Relaxed surfaces of ReOs3 (Pm-3m)

Miller indices refer to the conventional cell with roughly a = 3.8 Å. A slab's termination, or an adsorbate's site, needn't be the most stable one. Unless it was free, the lattice is the bulk crystal's, which may come from another functional.

A (111) slab (21 Os and 7 Re atoms), relaxed in r2SCAN:
28
Lattice="5.4378 0 0 2.7189 4.7093 0 0 0 27.8398" pbc="T T F"
Os 4.095 2.364 7.343
Os 6.78 2.364 7.343
Os 5.438 4.69 7.343
Re 0 0 7.355
Os 1.342 0.775 9.446
Os 4.096 0.775 9.446
Re 5.438 3.14 9.415
Os 2.719 3.16 9.446
Re 2.719 1.57 11.733
Os 5.438 1.561 11.715
Os 4.071 3.929 11.715
Os 6.805 3.929 11.715
Re 0 0 13.92
Os 2.719 0 13.92
Os 1.359 2.355 13.92
Os 4.078 2.355 13.92
Os 1.352 0.78 16.125
Os 4.086 0.78 16.125
Os 2.719 3.148 16.125
Re 5.438 3.14 16.107
Os 5.438 1.549 18.394
Re 2.719 1.57 18.425
Os 4.061 3.935 18.394
Os 6.815 3.935 18.394
Re 0 0 20.484
Os 2.719 0.02 20.497
Os 1.376 2.345 20.497
Os 4.061 2.345 20.497

A (221) slab (48 Os and 16 Re atoms), relaxed in r2SCAN:
64
Lattice="5.4378 0 0 0 16.3133 0 0 0 24.7736" pbc="T T F"
Os 1.383 1.272 7.398
Os 4.054 1.272 7.398
Re 0 7.126 8.024
Os 2.719 7.159 8.003
Os 0 15.411 8.011
Re 2.719 15.447 8.017
Os 1.372 5.019 8.634
Os 4.066 5.019 8.634
Os 1.338 13.158 8.623
Os 4.1 13.158 8.623
Re 2.719 2.681 9.108
Os 0 2.737 9.17
Os 2.719 10.905 9.286
Re 0 10.962 9.259
Os 1.357 8.635 9.721
Os 4.081 8.635 9.721
Os 1.376 0.43 9.814
Os 4.061 0.43 9.814
Os 0 6.355 10.404
Re 2.719 6.369 10.405
Re 0 14.464 10.431
Os 2.719 14.512 10.451
Os 1.338 4.095 11.147
Os 4.099 4.095 11.147
Os 1.337 12.223 11.075
Os 4.101 12.223 11.075
Os 2.719 1.828 11.701
Re 0 1.886 11.706
Re 2.719 9.908 11.666
Os 0 9.959 11.704
Os 1.359 7.721 12.354
Os 4.079 7.721 12.354
Os 1.359 15.842 12.42
Os 4.079 15.842 12.42
Re 0 5.364 13.067
Os 2.719 5.422 13.072
Os 0 13.605 13.07
Re 2.719 13.656 13.108
Os 1.338 3.156 13.627
Os 4.099 3.156 13.627
Os 1.337 11.341 13.699
Os 4.101 11.341 13.699
Re 0 9.1 14.343
Os 2.719 9.052 14.322
Os 0 0.895 14.369
Re 2.719 0.881 14.369
Os 1.376 6.82 14.959
Os 4.061 6.82 14.959
Os 1.357 14.929 15.053
Os 4.081 14.929 15.053
Re 0 12.602 15.515
Os 2.719 12.659 15.488
Os 0 4.514 15.604
Re 2.719 4.569 15.666
Os 1.372 2.231 16.139
Os 4.066 2.231 16.139
Os 1.338 10.405 16.15
Os 4.1 10.405 16.15
Re 0 0.124 16.75
Os 2.719 0.091 16.771
Re 2.719 8.117 16.756
Os 0 8.153 16.762
Os 1.383 5.978 17.375
Os 4.054 5.978 17.375
